Relaxed crystal structures

Zr40Si10N19Cl (Cm), no spin, relaxed in r2SCAN:
{"group": "Cm", "cell": {"a": 10.99, "b": 17.209, "c": 11.503, "beta": 90.13}, "sites": [["Zr", "2a", 0, 0, 0], ["Zr", "4b", 0.0006, 0.1985, -0.0005], ["Zr", "4b", 0.0103, 0.3882, -0.0085], ["Zr", "2a", 0.0006, 0, 0.4993], ["Zr", "4b", 0.0014, 0.1994, 0.4987], ["Zr", "4b", 0.0017, 0.3988, 0.5038], ["Zr", "2a", 0.4335, 0, 0.27], ["Zr", "4b", 0.4258, 0.1996, 0.2509], ["Zr", "4b", 0.4246, 0.4002, 0.2498], ["Zr", "2a", 0.5778, 0, 0.7507], ["Zr", "4b", 0.5781, 0.201, 0.7472], ["Zr", "4b", 0.5742, 0.3996, 0.7483], ["Zr", "2a", 0.2682, 0, 0.6104], ["Zr", "4b", 0.2693, 0.1995, 0.6077], ["Zr", "4b", 0.2694, 0.3999, 0.6072], ["Zr", "2a", 0.261, 0, 0.8825], ["Zr", "4b", 0.2693, 0.2003, 0.8901], ["Zr", "4b", 0.2718, 0.4, 0.8902], ["Zr", "2a", 0.7317, 0, 0.1065], ["Zr", "4b", 0.7339, 0.2012, 0.1085], ["Zr", "4b", 0.7229, 0.3941, 0.1101], ["Zr", "2a", 0.7324, 0, 0.3925], ["Zr", "4b", 0.7344, 0.2008, 0.392], ["Zr", "4b", 0.7322, 0.4001, 0.3918], ["Si", "2a", 0.1085, 0, 0.249], ["Si", "4b", 0.1056, 0.2009, 0.2528], ["Si", "4b", 0.1113, 0.3986, 0.2501], ["Si", "2a", 0.8933, 0, 0.7489], ["Si", "4b", 0.8934, 0.2004, 0.7477], ["Si", "4b", 0.897, 0.3991, 0.7489], ["Cl", "2a", 0.3777, 0, 0.065], ["N", "4b", 0.3673, 0.1998, 0.0624], ["N", "4b", 0.3659, 0.4002, 0.0615], ["N", "2a", 0.3664, 0, 0.4449], ["N", "4b", 0.3672, 0.1998, 0.4381], ["N", "4b", 0.3664, 0.4001, 0.4372], ["N", "2a", 0.6367, 0, 0.5637], ["N", "4b", 0.6361, 0.2006, 0.5611], ["N", "4b", 0.6353, 0.4004, 0.5623], ["N", "2a", 0.6364, 0, 0.9379], ["N", "4b", 0.6387, 0.2025, 0.9353], ["N", "4b", 0.634, 0.3995, 0.9364]]}

Zr40Si10N21 (Amm2), no spin, relaxed in r2SCAN:
{"group": "Amm2", "cell": {"a": 11.488, "b": 17.164, "c": 10.999}, "sites": [["Zr", "4c", 0.2598, 0, 0], ["Zr", "8f", 0.2514, 0.2003, 0.0007], ["Zr", "8f", 0.2494, 0.3998, -0.0008], ["Zr", "2a", 0, 0, 0.4199], ["Zr", "4d", 0, 0.2026, 0.4211], ["Zr", "4d", 0, 0.3998, 0.4357], ["Zr", "2b", 0.5, 0, 0.5705], ["Zr", "4e", 0.5, 0.1993, 0.5745], ["Zr", "4e", 0.5, 0.3993, 0.5781], ["Zr", "4c", 0.3579, 0, 0.2676], ["Zr", "8f", 0.3581, 0.2017, 0.2677], ["Zr", "8f", 0.3601, 0.4013, 0.2675], ["Zr", "4c", 0.1401, 0, 0.7272], ["Zr", "8f", 0.1421, 0.1961, 0.7336], ["Zr", "8f", 0.1435, 0.3982, 0.7333], ["Si", "2a", 0, 0, 0.1227], ["Si", "4d", 0, 0.2039, 0.1162], ["Si", "4d", 0, 0.3983, 0.0981], ["Si", "2b", 0.5, 0, 0.8977], ["Si", "4e", 0.5, 0.1991, 0.894], ["Si", "4e", 0.5, 0.3992, 0.8902], ["N", "4c", 0.1887, 0, 0.3654], ["N", "8f", 0.1882, 0.2014, 0.3663], ["N", "8f", 0.1906, 0.3993, 0.3693], ["N", "4c", 0.3161, 0, 0.633], ["N", "8f", 0.3128, 0.1991, 0.6347], ["N", "8f", 0.3125, 0.399, 0.6355], ["N", "2a", 0, 0, 0.8426]]}

Zr4SiN2 (Cmcm), relaxed in PBEsol:
{"group": "Cmcm", "cell": {"a": 3.4, "b": 10.839, "c": 11.387}, "sites": [["Zr", "4a", 0, 0, 0], ["Zr", "4c", 0, 0.4252, 0.25], ["Zr", "8f", 0, 0.2661, 0.6075], ["Si", "4c", 0, 0.1092, 0.25], ["N", "8f", 0, 0.3664, 0.0623]]}
